Relaxed structures from a DFT study of Co(CH2CHCH2)(CO)3 adsorbed on Co/Si-terminated CoSi(100) precovered with 14.1 Si per nm²

They can include metastable forms and reference structures, such as a clean host or a free molecule. Learned potentials proposed many of the starting structures, and made any amorphous part.

A slab (C6Co65H5O3Si86), relaxed in rev-vdW-DF2 with the first 64 atoms held:
165
Lattice="12.4992 0 0 0 12.4992 0 0 0 30" pbc="T T F"
Co 0 2.219 6
Co 6.25 2.219 6
Co 3.125 5.344 6
Co 9.374 5.344 6
Co 0 8.469 6
Co 6.25 8.469 6
Co 3.125 11.594 6
Co 9.374 11.594 6
Si 0.983 0 6.055
Si 7.232 0 6.055
Si 4.107 3.125 6.055
Si 10.357 3.125 6.055
Si 0.983 6.25 6.055
Si 7.232 6.25 6.055
Si 4.107 9.374 6.055
Si 10.357 9.374 6.055
Si 4.687 0.58 6.874
Si 10.937 0.58 6.874
Co 2.468 1.562 6.929
Co 8.718 1.562 6.929
Si 1.562 3.704 6.874
Si 7.812 3.704 6.874
Co 5.593 4.687 6.929
Co 11.842 4.687 6.929
Si 4.687 6.829 6.874
Si 10.937 6.829 6.874
Co 2.468 7.812 6.929
Co 8.718 7.812 6.929
Si 1.562 9.954 6.874
Si 7.812 9.954 6.874
Co 5.593 10.937 6.929
Co 11.842 10.937 6.929
Co 4.687 2.468 8.21
Co 10.937 2.468 8.21
Co 1.562 5.593 8.21
Co 7.812 5.593 8.21
Co 4.687 8.718 8.21
Co 10.937 8.718 8.21
Co 1.562 11.842 8.21
Co 7.812 11.842 8.21
Si 0.58 1.562 8.264
Si 6.829 1.562 8.264
Si 3.704 4.687 8.264
Si 9.954 4.687 8.264
Si 0.58 7.812 8.264
Si 6.829 7.812 8.264
Si 3.704 10.937 8.264
Si 9.954 10.937 8.264
Co 5.344 0 9.139
Co 11.594 0 9.139
Si 3.125 0.983 9.084
Si 9.374 0.983 9.084
Co 2.219 3.125 9.139
Co 8.469 3.125 9.139
Si 0 4.107 9.084
Si 6.25 4.107 9.084
Co 5.344 6.25 9.139
Co 11.594 6.25 9.139
Si 3.125 7.232 9.084
Si 9.374 7.232 9.084
Co 2.219 9.374 9.139
Co 8.469 9.374 9.139
Si 0 10.357 9.084
Si 6.25 10.357 9.084
Co 0.018 2.215 10.424
Co 6.254 2.215 10.419
Co 3.108 5.333 10.431
Co 9.387 5.347 10.442
Co 0.017 8.464 10.425
Co 6.25 8.463 10.424
Co 3.107 11.58 10.43
Co 9.388 11.596 10.442
Si 7.253 -0.001 10.486
Si 4.106 3.118 10.463
Si 10.371 3.15 10.48
Si 0.961 6.237 10.506
Si 7.251 6.249 10.487
Si 4.105 9.363 10.471
Si 10.371 9.399 10.481
Si 0.961 12.486 10.505
Si 4.691 0.567 11.264
Si 10.945 0.571 11.312
Co 2.46 1.551 11.34
Co 8.727 1.58 11.321
Si 1.553 3.687 11.302
Si 7.83 3.748 11.268
Co 5.6 4.697 11.323
Si 4.689 6.82 11.27
Si 10.944 6.821 11.312
Co 2.463 7.798 11.341
Co 8.724 7.831 11.322
Si 1.552 9.935 11.303
Si 7.83 9.998 11.268
Co 5.602 10.945 11.322
Co 11.837 4.7 11.409
Co 11.838 10.948 11.408
Co 4.704 2.388 12.609
Co 10.959 2.458 12.582
Si 3.688 4.667 12.64
Co 4.704 8.639 12.637
Co 10.956 8.708 12.583
Si 3.684 10.924 12.635
Si 6.839 1.563 12.68
Co 1.52 5.512 12.706
Co 7.848 5.645 12.732
Si 6.837 7.813 12.685
Co 1.52 11.763 12.705
Co 7.853 11.895 12.733
Si 0.579 1.604 12.757
Si 0.576 7.853 12.758
Si 10 4.699 12.876
Si 10.003 10.947 12.876
Si 3.07 0.822 13.428
Si 6.289 3.979 13.405
Si 3.065 7.072 13.435
Si 6.296 10.239 13.404
Si 9.389 1.019 13.491
Co 8.402 3.136 13.47
Si 9.384 7.267 13.492
Co 8.403 9.384 13.472
Co 2.334 3.05 13.586
Si 12.477 3.931 13.649
Co 2.323 9.296 13.583
Co 11.572 0.05 13.74
Co 5.312 6.172 13.701
Co 11.565 6.301 13.743
Si 12.474 10.182 13.652
Co 5.315 12.449 13.691
Si 1.082 6.194 14.923
Si 4.322 10.4 14.945
Si 1.093 12.442 14.926
Si 7.196 0.118 15.011
Si 4.737 1.782 14.983
Si 4.31 4.223 14.994
Si 7.207 6.355 15.006
Si 4.739 7.961 15.027
Si 8.491 4.401 15.324
Si 8.485 10.661 15.316
Si 10.844 1.302 15.625
Si 8.535 2.011 15.633
Si 1.789 3.979 15.645
Si 10.836 7.557 15.626
Si 8.524 8.264 15.64
Si 1.788 10.217 15.641
Si 2.452 1.711 15.733
Si 10.692 5.234 15.718
Si 2.446 7.945 15.749
Si 10.691 11.484 15.715
Si 12.019 3.353 16.031
Si 12.016 9.604 16.038
H 4.517 12.246 17.151
H 5.951 10.445 18.163
C 4.5 12.056 18.227
O 5.978 3.305 18.283
C 5.961 2.204 18.633
O 8.66 12.252 18.598
H 3.307 1.306 18.713
C 7.576 0.088 18.816
C 5.317 11.061 18.805
C 3.839 0.441 19.116
Co 5.931 0.542 19.24
H 5.049 10.62 19.766
H 3.471 0.072 20.075
C 5.969 0.571 21.035
O 6.019 0.648 22.184

A slab (C6Co65H5O3Si86), relaxed in rev-vdW-DF2 with the first 64 atoms held:
165
Lattice="12.4992 0 0 0 12.4992 0 0 0 30" pbc="T T F"
Co 0 2.219 6
Co 6.25 2.219 6
Co 3.125 5.344 6
Co 9.374 5.344 6
Co 0 8.469 6
Co 6.25 8.469 6
Co 3.125 11.594 6
Co 9.374 11.594 6
Si 0.983 0 6.055
Si 7.232 0 6.055
Si 4.107 3.125 6.055
Si 10.357 3.125 6.055
Si 0.983 6.25 6.055
Si 7.232 6.25 6.055
Si 4.107 9.374 6.055
Si 10.357 9.374 6.055
Si 4.687 0.58 6.874
Si 10.937 0.58 6.874
Co 2.468 1.562 6.929
Co 8.718 1.562 6.929
Si 1.562 3.704 6.874
Si 7.812 3.704 6.874
Co 5.593 4.687 6.929
Co 11.842 4.687 6.929
Si 4.687 6.829 6.874
Si 10.937 6.829 6.874
Co 2.468 7.812 6.929
Co 8.718 7.812 6.929
Si 1.562 9.954 6.874
Si 7.812 9.954 6.874
Co 5.593 10.937 6.929
Co 11.842 10.937 6.929
Co 4.687 2.468 8.21
Co 10.937 2.468 8.21
Co 1.562 5.593 8.21
Co 7.812 5.593 8.21
Co 4.687 8.718 8.21
Co 10.937 8.718 8.21
Co 1.562 11.842 8.21
Co 7.812 11.842 8.21
Si 0.58 1.562 8.264
Si 6.829 1.562 8.264
Si 3.704 4.687 8.264
Si 9.954 4.687 8.264
Si 0.58 7.812 8.264
Si 6.829 7.812 8.264
Si 3.704 10.937 8.264
Si 9.954 10.937 8.264
Co 5.344 0 9.139
Co 11.594 0 9.139
Si 3.125 0.983 9.084
Si 9.374 0.983 9.084
Co 2.219 3.125 9.139
Co 8.469 3.125 9.139
Si 0 4.107 9.084
Si 6.25 4.107 9.084
Co 5.344 6.25 9.139
Co 11.594 6.25 9.139
Si 3.125 7.232 9.084
Si 9.374 7.232 9.084
Co 2.219 9.374 9.139
Co 8.469 9.374 9.139
Si 0 10.357 9.084
Si 6.25 10.357 9.084
Co 0.017 2.215 10.425
Co 6.252 2.214 10.422
Co 3.107 5.331 10.431
Co 9.388 5.347 10.442
Co 0.019 8.464 10.424
Co 6.252 8.463 10.422
Co 3.108 11.581 10.431
Co 9.388 11.597 10.442
Si 7.252 -0.001 10.486
Si 4.105 3.116 10.466
Si 10.371 3.15 10.481
Si 0.961 6.237 10.506
Si 7.252 6.249 10.486
Si 4.105 9.365 10.468
Si 10.371 9.4 10.479
Si 0.961 12.486 10.505
Si 4.69 0.569 11.268
Si 10.944 0.572 11.312
Co 2.462 1.549 11.34
Co 8.725 1.581 11.323
Si 1.553 3.686 11.303
Si 7.83 3.748 11.269
Co 5.601 4.696 11.322
Si 4.69 6.818 11.267
Si 10.946 6.82 11.312
Co 2.462 7.8 11.341
Co 8.726 7.83 11.32
Si 1.553 9.936 11.303
Si 7.83 9.998 11.267
Co 5.601 10.946 11.324
Co 11.838 4.699 11.41
Co 11.838 10.949 11.407
Co 4.703 2.391 12.622
Co 10.957 2.458 12.584
Si 3.686 4.668 12.638
Co 4.704 8.636 12.626
Co 10.959 8.709 12.58
Si 3.686 10.921 12.639
Si 6.837 1.564 12.682
Co 1.521 5.513 12.706
Co 7.85 5.646 12.733
Si 6.838 7.813 12.682
Co 1.519 11.762 12.706
Co 7.851 11.895 12.733
Si 0.577 1.603 12.758
Si 0.578 7.854 12.757
Si 10.002 4.697 12.878
Si 10.003 10.949 12.871
Si 3.066 0.823 13.432
Si 6.291 3.984 13.404
Si 3.067 7.072 13.432
Si 6.292 10.233 13.407
Si 9.386 1.019 13.493
Co 8.401 3.136 13.474
Si 9.39 7.266 13.486
Co 8.405 9.384 13.466
Co 2.327 3.046 13.582
Co 2.328 9.3 13.585
Co 11.568 0.052 13.744
Si 12.476 3.931 13.65
Co 5.312 6.181 13.696
Co 11.571 6.3 13.74
Si 12.474 10.182 13.651
Co 5.313 12.441 13.695
Si 1.088 6.192 14.926
Si 1.089 12.444 14.924
Si 7.202 0.113 15.005
Si 4.734 1.753 15.004
Si 4.315 4.2 14.978
Si 7.198 6.363 15.009
Si 4.739 7.988 15.011
Si 4.318 10.442 14.971
Si 8.486 4.409 15.323
Si 8.495 10.66 15.308
Si 10.839 1.308 15.626
Si 8.528 2.014 15.641
Si 1.79 3.971 15.637
Si 10.843 7.553 15.623
Si 8.534 8.262 15.623
Si 1.787 10.223 15.642
Si 10.69 5.236 15.719
Si 2.448 7.952 15.738
Si 10.696 11.485 15.716
Si 2.452 1.701 15.75
Si 12.018 3.357 16.035
Si 12.019 9.602 16.038
H 6.235 9.488 17.26
O 4.279 5.847 18.133
H 3.972 9.198 18.324
C 6.114 9.551 18.345
C 5.039 6.617 18.541
O 8.586 6.213 18.679
H 8.24 9.577 18.765
C 7.635 6.84 18.87
C 4.849 9.366 18.952
C 7.239 9.58 19.201
Co 6.178 7.757 19.256
H 4.647 9.794 19.936
H 7.158 10.014 20.198
C 5.98 7.608 21.038
O 5.854 7.452 22.172

A slab (C6Co65H5O3Si86), relaxed in rev-vdW-DF2 with the first 64 atoms held:
165
Lattice="12.4992 0 0 0 12.4992 0 0 0 30" pbc="T T F"
Co 0 2.219 6
Co 6.25 2.219 6
Co 3.125 5.344 6
Co 9.374 5.344 6
Co 0 8.469 6
Co 6.25 8.469 6
Co 3.125 11.594 6
Co 9.374 11.594 6
Si 0.983 0 6.055
Si 7.232 0 6.055
Si 4.107 3.125 6.055
Si 10.357 3.125 6.055
Si 0.983 6.25 6.055
Si 7.232 6.25 6.055
Si 4.107 9.374 6.055
Si 10.357 9.374 6.055
Si 4.687 0.58 6.874
Si 10.937 0.58 6.874
Co 2.468 1.562 6.929
Co 8.718 1.562 6.929
Si 1.562 3.704 6.874
Si 7.812 3.704 6.874
Co 5.593 4.687 6.929
Co 11.842 4.687 6.929
Si 4.687 6.829 6.874
Si 10.937 6.829 6.874
Co 2.468 7.812 6.929
Co 8.718 7.812 6.929
Si 1.562 9.954 6.874
Si 7.812 9.954 6.874
Co 5.593 10.937 6.929
Co 11.842 10.937 6.929
Co 4.687 2.468 8.21
Co 10.937 2.468 8.21
Co 1.562 5.593 8.21
Co 7.812 5.593 8.21
Co 4.687 8.718 8.21
Co 10.937 8.718 8.21
Co 1.562 11.842 8.21
Co 7.812 11.842 8.21
Si 0.58 1.562 8.264
Si 6.829 1.562 8.264
Si 3.704 4.687 8.264
Si 9.954 4.687 8.264
Si 0.58 7.812 8.264
Si 6.829 7.812 8.264
Si 3.704 10.937 8.264
Si 9.954 10.937 8.264
Co 5.344 0 9.139
Co 11.594 0 9.139
Si 3.125 0.983 9.084
Si 9.374 0.983 9.084
Co 2.219 3.125 9.139
Co 8.469 3.125 9.139
Si 0 4.107 9.084
Si 6.25 4.107 9.084
Co 5.344 6.25 9.139
Co 11.594 6.25 9.139
Si 3.125 7.232 9.084
Si 9.374 7.232 9.084
Co 2.219 9.374 9.139
Co 8.469 9.374 9.139
Si 0 10.357 9.084
Si 6.25 10.357 9.084
Co 0.018 2.215 10.425
Co 6.254 2.215 10.419
Co 3.108 5.333 10.431
Co 9.387 5.346 10.443
Co 0.018 8.464 10.425
Co 6.251 8.463 10.422
Co 3.106 11.58 10.431
Co 9.389 11.597 10.441
Si 7.253 0 10.484
Si 4.105 3.118 10.462
Si 10.371 3.15 10.481
Si 0.961 6.237 10.506
Si 7.251 6.248 10.487
Si 4.105 9.365 10.47
Si 10.371 9.399 10.48
Si 0.961 12.486 10.506
Si 4.69 0.567 11.264
Si 10.946 0.571 11.313
Co 2.46 1.551 11.34
Co 8.726 1.581 11.323
Si 1.554 3.687 11.303
Si 7.83 3.748 11.27
Co 5.601 4.697 11.323
Si 4.689 6.819 11.268
Si 10.944 6.821 11.312
Co 2.462 7.799 11.341
Co 8.726 7.829 11.322
Si 1.553 9.936 11.304
Si 7.831 9.997 11.266
Co 5.601 10.946 11.323
Co 11.837 4.7 11.41
Co 11.839 10.949 11.408
Co 4.703 2.388 12.607
Co 10.959 2.458 12.584
Si 3.688 4.668 12.64
Co 4.705 8.637 12.629
Co 10.958 8.708 12.583
Si 3.686 10.924 12.64
Si 6.837 1.564 12.678
Co 1.52 5.512 12.706
Co 7.848 5.644 12.736
Si 6.838 7.812 12.683
Co 1.519 11.762 12.708
Co 7.854 11.894 12.727
Si 0.579 1.604 12.758
Si 0.576 7.855 12.759
Si 10 4.697 12.877
Si 10.004 10.948 12.874
Si 3.068 0.823 13.43
Si 6.285 3.979 13.406
Si 3.064 7.073 13.433
Si 6.296 10.238 13.404
Si 9.388 1.018 13.494
Co 8.399 3.134 13.474
Si 9.386 7.267 13.492
Co 8.405 9.383 13.466
Co 2.337 3.051 13.588
Si 12.477 3.932 13.649
Co 2.328 9.298 13.586
Co 11.572 0.051 13.742
Co 5.31 6.178 13.704
Co 11.568 6.301 13.743
Si 12.471 10.183 13.656
Co 5.317 12.45 13.691
Si 1.085 6.192 14.925
Si 1.095 12.448 14.928
Si 7.211 0.109 14.994
Si 4.734 1.794 14.975
Si 4.305 4.237 14.998
Si 7.202 6.363 15.01
Si 4.733 7.972 15.02
Si 4.326 10.409 14.957
Si 8.488 4.409 15.318
Si 8.492 10.653 15.311
Si 10.839 1.3 15.63
Si 8.529 2.011 15.644
Si 1.782 3.972 15.645
Si 10.841 7.558 15.623
Si 8.53 8.263 15.639
Si 1.784 10.218 15.638
Si 10.691 5.237 15.718
Si 10.694 11.481 15.714
Si 2.463 1.707 15.752
Si 2.449 7.947 15.751
Si 12.014 3.352 16.029
Si 12.018 9.604 16.049
H 4.915 12.207 17.067
C 4.805 12.369 18.143
H 6.458 1.266 18.312
O 5.721 8.419 18.268
H 3.346 10.784 18.413
C 5.823 9.512 18.628
O 8.825 11.496 18.705
C 5.682 0.72 18.852
C 7.694 11.353 18.89
C 3.941 11.552 18.913
Co 5.98 11.161 19.238
H 5.368 1.162 19.799
H 3.529 11.928 19.851
C 5.884 11.117 21.033
O 5.849 11.03 22.181

A slab (C6Co65H5O3Si86), relaxed in rev-vdW-DF2 with the first 64 atoms held:
165
Lattice="12.4992 0 0 0 12.4992 0 0 0 30" pbc="T T F"
Co 0 2.219 6
Co 6.25 2.219 6
Co 3.125 5.344 6
Co 9.374 5.344 6
Co 0 8.469 6
Co 6.25 8.469 6
Co 3.125 11.594 6
Co 9.374 11.594 6
Si 0.983 0 6.055
Si 7.232 0 6.055
Si 4.107 3.125 6.055
Si 10.357 3.125 6.055
Si 0.983 6.25 6.055
Si 7.232 6.25 6.055
Si 4.107 9.374 6.055
Si 10.357 9.374 6.055
Si 4.687 0.58 6.874
Si 10.937 0.58 6.874
Co 2.468 1.562 6.929
Co 8.718 1.562 6.929
Si 1.562 3.704 6.874
Si 7.812 3.704 6.874
Co 5.593 4.687 6.929
Co 11.842 4.687 6.929
Si 4.687 6.829 6.874
Si 10.937 6.829 6.874
Co 2.468 7.812 6.929
Co 8.718 7.812 6.929
Si 1.562 9.954 6.874
Si 7.812 9.954 6.874
Co 5.593 10.937 6.929
Co 11.842 10.937 6.929
Co 4.687 2.468 8.21
Co 10.937 2.468 8.21
Co 1.562 5.593 8.21
Co 7.812 5.593 8.21
Co 4.687 8.718 8.21
Co 10.937 8.718 8.21
Co 1.562 11.842 8.21
Co 7.812 11.842 8.21
Si 0.58 1.562 8.264
Si 6.829 1.562 8.264
Si 3.704 4.687 8.264
Si 9.954 4.687 8.264
Si 0.58 7.812 8.264
Si 6.829 7.812 8.264
Si 3.704 10.937 8.264
Si 9.954 10.937 8.264
Co 5.344 0 9.139
Co 11.594 0 9.139
Si 3.125 0.983 9.084
Si 9.374 0.983 9.084
Co 2.219 3.125 9.139
Co 8.469 3.125 9.139
Si 0 4.107 9.084
Si 6.25 4.107 9.084
Co 5.344 6.25 9.139
Co 11.594 6.25 9.139
Si 3.125 7.232 9.084
Si 9.374 7.232 9.084
Co 2.219 9.374 9.139
Co 8.469 9.374 9.139
Si 0 10.357 9.084
Si 6.25 10.357 9.084
Co 0.018 2.215 10.425
Co 6.254 2.215 10.419
Co 3.108 5.333 10.431
Co 9.387 5.346 10.443
Co 0.018 8.464 10.425
Co 6.251 8.463 10.422
Co 3.106 11.58 10.431
Co 9.389 11.597 10.441
Si 7.253 0 10.485
Si 4.105 3.118 10.462
Si 10.371 3.15 10.481
Si 0.961 6.237 10.506
Si 7.251 6.248 10.487
Si 4.105 9.364 10.47
Si 10.371 9.399 10.48
Si 0.961 12.486 10.506
Si 4.69 0.567 11.264
Si 10.945 0.571 11.313
Co 2.46 1.551 11.34
Co 8.726 1.581 11.323
Si 1.553 3.687 11.303
Si 7.83 3.748 11.27
Co 5.601 4.697 11.324
Si 4.689 6.819 11.268
Si 10.944 6.821 11.312
Co 2.462 7.799 11.341
Co 8.725 7.829 11.321
Si 1.553 9.936 11.304
Si 7.831 9.997 11.266
Co 5.601 10.945 11.323
Co 11.837 4.699 11.41
Co 11.838 10.949 11.408
Co 4.703 2.387 12.607
Co 10.958 2.458 12.584
Si 3.688 4.668 12.64
Co 4.705 8.637 12.629
Co 10.957 8.708 12.582
Si 3.686 10.924 12.639
Si 6.837 1.563 12.679
Co 1.52 5.512 12.705
Co 7.848 5.644 12.736
Si 6.838 7.812 12.683
Co 1.519 11.762 12.708
Co 7.854 11.894 12.728
Si 0.579 1.604 12.758
Si 0.576 7.854 12.758
Si 10 4.697 12.876
Si 10.004 10.948 12.874
Si 3.068 0.823 13.43
Si 6.286 3.979 13.407
Si 3.064 7.073 13.433
Si 6.296 10.238 13.403
Si 9.387 1.018 13.494
Co 8.399 3.134 13.475
Si 9.386 7.267 13.492
Co 8.405 9.383 13.466
Co 2.337 3.051 13.587
Si 12.476 3.932 13.649
Co 2.327 9.298 13.585
Co 11.571 0.051 13.742
Co 5.31 6.177 13.704
Co 11.567 6.301 13.742
Si 12.472 10.183 13.655
Co 5.316 12.45 13.692
Si 1.084 6.193 14.924
Si 1.094 12.449 14.928
Si 7.207 0.108 14.997
Si 4.734 1.794 14.975
Si 4.305 4.238 14.998
Si 7.203 6.362 15.009
Si 4.733 7.97 15.02
Si 4.327 10.406 14.955
Si 8.488 4.408 15.319
Si 8.491 10.654 15.311
Si 10.838 1.3 15.63
Si 8.528 2.01 15.644
Si 1.783 3.974 15.644
Si 10.84 7.558 15.622
Si 8.529 8.263 15.639
Si 1.785 10.219 15.636
Si 2.461 1.709 15.749
Si 10.691 5.236 15.718
Si 10.693 11.481 15.714
Si 2.448 7.947 15.75
Si 12.014 3.352 16.029
Si 12.018 9.604 16.047
H 4.768 12.19 17.072
C 4.665 12.345 18.15
H 6.261 1.309 18.301
O 5.738 8.436 18.259
H 3.276 10.701 18.435
C 5.803 9.533 18.618
O 8.725 11.64 18.672
C 5.514 0.731 18.85
C 7.602 11.449 18.865
C 3.844 11.493 18.929
Co 5.901 11.186 19.229
H 5.194 1.16 19.801
H 3.428 11.85 19.872
C 5.826 11.136 21.026
O 5.808 11.048 22.174
